Relaxed point defects in Cd3S2F2 (P42/nmc)

Each is one defect in a periodic cell, named by the atoms that it adds and removes. Nearby atoms may have rearranged, and its site needn't be the most stable one. Unless it was free, the lattice is the bulk crystal's, which may come from another functional.

O in place of one F atom (Cd48F31OS32, charge -1), relaxed in r2SCAN+rVV10:
112
Lattice="7.936 7.936 0 -7.936 7.936 0 0 0 17.6948" pbc="T T T"
Cd -3.982 7.985 0.054
Cd -0.002 7.95 0.053
Cd 3.977 7.983 0.054
Cd -3.984 11.855 0.055
Cd -0.003 11.891 0.054
Cd 3.976 11.854 0.055
S -0.007 1.984 1.284
S 0.003 5.922 1.542
S -3.966 5.952 1.532
S 3.968 5.952 1.535
S 0.005 13.919 1.546
S -0.001 9.919 1.61
S -4.042 9.919 1.652
S 4.036 9.917 1.651
Cd -1.79 1.982 3.12
Cd 1.778 1.983 3.115
Cd -1.985 5.902 3.115
Cd 1.989 5.897 3.122
Cd -5.941 6.001 3.123
Cd 5.949 5.998 3.115
Cd -2.002 9.919 3.178
Cd 2 9.917 3.18
F 2.198 3.949 4.147
F -2.2 3.955 4.142
F -1.875 7.877 4.134
F 1.877 7.875 4.134
F 5.743 7.944 4.144
F -5.739 7.953 4.143
F -1.873 11.959 4.135
F 1.888 11.958 4.136
O -0.004 1.982 4.49
F 0.003 5.81 4.696
F 3.967 5.949 4.711
F -3.971 5.955 4.71
F 0.009 9.921 4.743
F 0.008 14.025 4.698
F -3.708 9.921 4.8
F 3.72 9.915 4.796
Cd 0 0.198 5.688
Cd 0.002 3.765 5.689
Cd 0.003 7.86 5.662
Cd 0.001 11.978 5.666
Cd -3.965 3.976 5.753
Cd 3.961 3.976 5.762
Cd -3.973 7.929 5.76
Cd 3.98 7.924 5.76
S -1.964 3.969 7.309
S 1.961 3.966 7.316
S -5.972 7.934 7.312
S -1.959 7.915 7.289
S 1.966 7.914 7.288
S 5.976 7.931 7.315
S -1.959 11.924 7.292
S 1.96 11.921 7.292
Cd -1.969 5.946 8.841
Cd 1.974 5.948 8.844
Cd -1.961 9.918 8.803
Cd 1.966 9.916 8.802
Cd 5.932 9.92 8.846
Cd -1.967 13.888 8.847
Cd 1.976 13.889 8.843
Cd -5.93 9.917 8.851
S -0.001 1.988 10.387
S -3.964 5.949 10.385
S 3.971 5.95 10.385
S 0.001 5.958 10.413
S -3.933 9.92 10.387
S 0.003 9.922 10.392
S 3.937 9.92 10.385
S 0.006 13.867 10.414
Cd 0 0.001 11.948
Cd -3.967 3.968 11.949
Cd -0.002 3.965 11.951
Cd 3.965 3.969 11.951
Cd -3.972 7.934 11.951
Cd -0.002 7.947 11.974
Cd 3.97 7.934 11.951
Cd 0 11.889 11.975
F -1.982 3.961 12.984
F 1.978 3.966 12.984
F -5.958 7.936 12.985
F -1.993 7.942 13.02
F 1.99 7.94 13.02
F 5.957 7.932 12.985
F -1.992 11.897 13.02
F 1.992 11.894 13.02
F -0.002 1.988 13.541
F -3.97 5.955 13.521
F 3.967 5.955 13.523
F -3.964 9.924 13.526
F -0.003 9.922 13.545
F 3.96 9.919 13.526
F -0.003 5.999 13.558
F 0 13.844 13.557
Cd -1.997 5.998 14.584
Cd 1.992 5.996 14.583
Cd -5.95 9.92 14.57
Cd -1.992 9.922 14.598
Cd 1.988 9.92 14.596
Cd 5.946 9.918 14.57
Cd -1.995 13.843 14.583
Cd 1.993 13.843 14.585
S -2.043 3.99 16.104
S 2.034 3.99 16.105
S -5.901 7.914 16.105
S 5.896 7.913 16.106
S -1.988 7.956 16.191
S 1.983 7.955 16.191
S -1.989 11.887 16.192
S 1.982 11.884 16.191
Cd -0.006 4.033 17.578
Cd -0.003 15.806 17.581

O in place of one F atom (Cd48F31OS32, charge +1), relaxed in r2SCAN+rVV10:
112
Lattice="7.936 7.936 0 -7.936 7.936 0 0 0 17.6948" pbc="T T T"
Cd -4.023 7.904 0.024
S -0.248 2.087 1.494
S 3.757 9.931 1.482
S -3.923 9.966 1.494
S -0.166 9.969 1.531
S -0.013 13.942 1.531
S -3.932 5.928 1.601
S 0.004 6.009 1.577
S 3.951 5.972 1.567
Cd 1.918 2.267 2.684
Cd 5.696 9.913 3.02
Cd 1.966 13.699 3.041
Cd 5.959 5.982 3.094
Cd 1.807 9.907 3.058
Cd -1.94 5.892 3.187
Cd 1.986 5.996 3.157
Cd -2.041 9.918 3.222
F -1.592 3.839 4.124
F 1.787 3.947 4.138
F -5.646 7.827 4.143
O -6.856 8.716 4.15
F -2.023 7.893 4.192
F 2.06 8.003 4.184
F 5.911 7.963 4.159
F 1.969 11.82 4.21
F -1.931 11.969 4.183
F -3.887 5.873 4.737
F 3.9 5.916 4.703
F 0.053 6.068 4.713
F -3.823 9.923 4.748
F -0.045 9.899 4.701
F 4.081 9.995 4.711
F 0.14 13.878 4.685
Cd 0.038 4.091 5.749
Cd 4.003 7.955 5.676
Cd -0.029 11.901 5.736
Cd -3.761 7.912 5.812
Cd 0.109 7.987 5.839
Cd -3.944 11.888 5.776
Cd 3.867 11.889 5.871
Cd -0.011 15.748 5.911
S 1.986 3.897 7.287
S -1.973 3.984 7.261
S -5.823 7.856 7.278
S 2.105 7.898 7.338
S 5.939 7.971 7.325
S -1.974 11.945 7.334
S -1.848 7.958 7.396
S 1.895 11.85 7.37
Cd -5.905 9.83 8.84
Cd -1.945 2.043 8.875
Cd -5.892 5.917 8.891
Cd -1.922 5.928 8.884
Cd 2.036 5.882 8.855
Cd 2.016 9.857 8.913
Cd -1.942 9.976 8.899
Cd -1.943 13.918 8.897
S 0.05 1.98 10.377
S -3.91 5.942 10.412
S 0.062 5.94 10.403
S 3.998 5.955 10.411
S -3.95 9.938 10.4
S 0.029 9.92 10.434
S 4.015 9.937 10.412
S 0.047 13.916 10.409
Cd -3.996 7.951 11.947
Cd -0.012 0.026 11.986
Cd -0.013 3.956 11.959
Cd 3.941 3.978 11.986
Cd -0.033 7.929 11.981
Cd 3.933 7.949 11.97
Cd -0.023 11.924 11.964
Cd 3.934 11.91 12.002
F -1.99 3.96 13
F 1.956 3.979 13.025
F -2.026 7.935 13.005
F -5.952 7.978 13.023
F 1.957 7.964 13.009
F 5.925 7.965 13.003
F 1.944 11.901 13.019
F -1.997 11.955 12.997
F -0.025 1.992 13.53
F -4.026 5.951 13.526
F -0.041 5.982 13.518
F 3.918 5.981 13.535
F -0.057 9.924 13.543
F 3.924 9.946 13.542
F -3.992 9.968 13.54
F -0.017 13.952 13.529
Cd -2.03 5.984 14.545
Cd 5.922 5.994 14.54
Cd 1.962 2.01 14.585
Cd -5.989 5.995 14.594
Cd 1.936 5.964 14.572
Cd -2.021 9.93 14.594
Cd 1.934 9.942 14.572
Cd 5.919 9.937 14.567
S -2.081 4.005 16.111
S 1.889 7.952 16.135
S 5.88 7.958 16.143
S -2.035 11.95 16.107
S 1.898 11.935 16.139
S 1.907 3.99 16.165
S -2.06 7.94 16.151
S -6.001 7.973 16.178
Cd 3.933 4.037 17.641
Cd -0.118 4.098 17.648
Cd 3.877 7.918 17.655
Cd -0.082 7.969 17.693
Cd 7.863 8.004 17.677
Cd 3.885 11.943 17.656
Cd -0.084 11.955 17.676
